Relaxed surfaces of NaCdInSb2 (P2/m)

Miller indices refer to the conventional cell with roughly a = 8.0 Å, b = 4.7 Å, c = 7.7 Å, beta = 90.5°. A slab's termination, or an adsorbate's site, needn't be the most stable one. Unless it was free, the lattice is the bulk crystal's, which may come from another functional.

A (100) slab (4 Cd, 4 In, 4 Na and 8 Sb atoms), relaxed in r2SCAN+rVV10 with the first 7 atoms held:
20
Lattice="4.6517 0 0 0 7.8505 0 0 0 29.6014" pbc="T T F"
In 2.326 2.834 12.823
Sb 2.326 5.811 12.757
Sb 0 1.775 14.137
Cd 0 4.881 14.13
Na 2.326 7.755 15.464
Cd 0 2.778 16.798
Sb 0 5.884 16.791
Na 2.326 7.727 7.8
Sb 0 5.756 8.382
Cd 0 3.049 9.068
In 2.326 5.141 10.018
Sb 2.326 1.908 10.066
Na 0 7.727 11.454
Sb 2.326 2.096 18.205
In 2.326 4.987 18.327
Na 0 7.846 19.229
Sb 2.326 6.189 20.905
In 2.326 1.344 21.051
Cd 0 4.664 21.479
Sb 0 2.086 22.454

A (001) slab (8 Cd, 8 In, 8 Na and 16 Sb atoms), relaxed in r2SCAN+rVV10:
40
Lattice="8.0542 0 0 0 9.3033 0 0 0 30.5205" pbc="T T F"
Na 3.939 6.95 7.876
Na 0.077 0.02 7.995
Sb 5.416 4.627 9.176
Sb 5.331 0.03 9.261
Sb 1.409 2.385 9.361
Sb 1.317 6.923 9.435
Cd 2.668 0.009 10.338
In 6.754 2.359 10.254
Cd 2.826 4.645 10.308
In 6.638 6.956 10.301
In 1.42 2.309 12.336
Cd 5.385 4.661 12.32
In 1.424 6.992 12.401
Cd 5.403 9.292 12.376
Sb 6.761 2.333 13.237
Sb 6.77 6.967 13.291
Sb 2.761 0.008 13.433
Sb 2.744 4.642 13.39
Na 4.102 2.326 15.256
Na 0.064 4.648 15.258
Na 4.077 6.977 15.265
Na 0.06 9.3 15.262
Sb 5.418 4.659 17.087
Sb 5.435 9.294 17.13
Sb 1.408 2.315 17.229
Sb 1.418 6.985 17.284
In 6.755 2.341 18.119
Cd 2.776 4.64 18.145
Cd 2.793 0.009 18.2
In 6.759 6.961 18.184
In 1.54 2.305 20.219
Cd 5.51 4.661 20.182
Cd 5.353 9.297 20.212
In 1.424 7.01 20.267
Sb 6.862 2.272 21.085
Sb 6.77 7.036 21.159
Sb 2.848 4.681 21.26
Sb 2.763 9.279 21.345
Na 0.048 4.671 22.525
Na 4.24 2.299 22.645

A (11-1) slab (6 Cd, 6 In, 6 Na and 12 Sb atoms), relaxed in r2SCAN+rVV10 with the first 10 atoms held:
30
Lattice="9.1251 0 0 -2.4262 8.979 0 0 0 24.1645" pbc="T T F"
Cd 0.128 0.008 11.012
In -1.064 4.55 11
Sb 5.964 6.375 11.729
Sb 7.268 1.915 11.774
Na 4.383 3.538 12.082
Na 3.17 8.028 12.082
Sb 2.801 0.702 12.435
Sb 1.497 5.161 12.39
In 0.704 2.526 13.165
Cd -0.488 7.068 13.153
Cd 0.29 7.019 8.032
In 1.3 2.933 8.058
Sb -0.966 4.554 8.119
Sb 0.746 0.17 8.21
Na 5.638 6.487 8.374
Na 6.887 1.634 8.527
Sb 3.991 3.402 8.495
Sb 2.824 7.946 8.583
In 3.354 0.82 9.654
Cd 2.911 5.532 9.996
Cd 5.854 1.544 14.168
In 5.411 6.257 14.511
Na 1.878 5.442 15.637
Sb 3.515 8.109 15.582
Sb 4.774 3.675 15.67
Na 3.127 0.589 15.791
Sb 0.606 2.522 16.045
Sb -1.106 6.906 15.954
Cd 8.476 0.057 16.132
In 7.466 4.143 16.106

A (201) slab (6 Cd, 6 In, 6 Na and 12 Sb atoms), relaxed in r2SCAN+rVV10:
30
Lattice="4.6517 0 0 0 17.703 0 0 0 24.1159" pbc="T T F"
Cd 0 0.129 7.982
Sb 0 7.423 7.997
In 2.326 9.027 8.095
Sb 2.326 16.318 8.114
Na 0 14.046 8.298
Na 2.326 5.161 8.475
Sb 0 2.861 8.611
Sb 2.326 11.74 8.556
In 2.326 1.621 9.744
Cd 0 11.039 9.967
Cd 0 7.236 10.851
In 2.326 15.974 10.941
Sb 0 14.428 11.616
Sb 2.326 5.725 11.665
Na 0 3.27 12.058
Na 2.326 12.121 12.058
Sb 2.326 0.815 12.451
Sb 0 9.815 12.5
In 2.326 8.269 13.175
Cd 0 17.007 13.265
Cd 0 13.204 14.149
In 2.326 4.919 14.371
Sb 0 3.679 15.505
Na 2.326 1.379 15.641
Sb 2.326 12.503 15.56
Na 0 10.197 15.818
Sb 2.326 7.925 16.002
In 2.326 15.216 16.021
Cd 0 6.411 16.134
Sb 0 16.82 16.119

A (101) slab (12 Cd, 12 In, 12 Na and 24 Sb atoms), relaxed in r2SCAN+rVV10:
60
Lattice="9.3033 0 0 0 11.2917 0 0 0 31.6184" pbc="T T F"
Na 2.326 8.775 7.577
Sb 0.032 10.851 7.688
Sb 4.619 10.851 7.688
In 6.977 0.951 8.355
In 2.326 1.074 8.394
Sb 6.977 3.418 9.593
Sb 2.326 3.522 9.676
Na 4.702 5.745 10.071
Na 9.253 5.745 10.071
Cd 4.659 9.668 10.26
Cd 9.296 9.668 10.26
Sb 2.326 7.906 10.607
Sb 6.977 7.951 10.571
Cd 4.657 2.534 10.892
Cd 9.298 2.534 10.892
Sb -0.001 0.314 12.648
Sb 4.652 0.314 12.648
In 6.977 9.949 12.717
In 2.326 9.964 12.704
In 2.326 6.458 13.083
In 6.977 6.557 13.073
Na 2.326 2.541 13.215
Na 6.977 2.509 13.256
Sb 4.68 4.828 13.346
Sb 9.275 4.828 13.346
Sb 2.326 8.54 15.176
Sb 6.977 8.6 15.243
Cd 4.67 6.985 15.624
Cd 9.285 6.985 15.624
Na 0 11.005 15.809
Na 4.652 11.005 15.809
Cd 0.018 3.732 15.995
Cd 4.634 3.732 15.995
Sb 2.326 2.118 16.376
Sb 6.977 2.177 16.442
Sb 0.028 5.89 18.273
Sb 4.624 5.89 18.273
Na 2.326 8.209 18.362
Na 6.977 8.177 18.403
In 2.326 4.161 18.546
In 6.977 4.26 18.535
In 2.326 0.769 18.901
In 6.977 0.754 18.915
Sb 0.001 10.404 18.971
Sb 4.651 10.404 18.971
Cd 0.006 8.184 20.726
Cd 4.646 8.184 20.726
Sb 2.326 2.766 21.047
Sb 6.977 2.812 21.011
Cd 0.007 1.049 21.358
Cd 4.644 1.049 21.358
Na 0.05 4.972 21.547
Na 4.601 4.972 21.547
Sb 6.977 7.196 21.943
Sb 2.326 7.3 22.025
In 6.977 9.644 23.225
In 2.326 9.767 23.263
Sb 4.684 11.159 23.931
Sb 9.271 11.159 23.931
Na 6.977 1.943 24.041
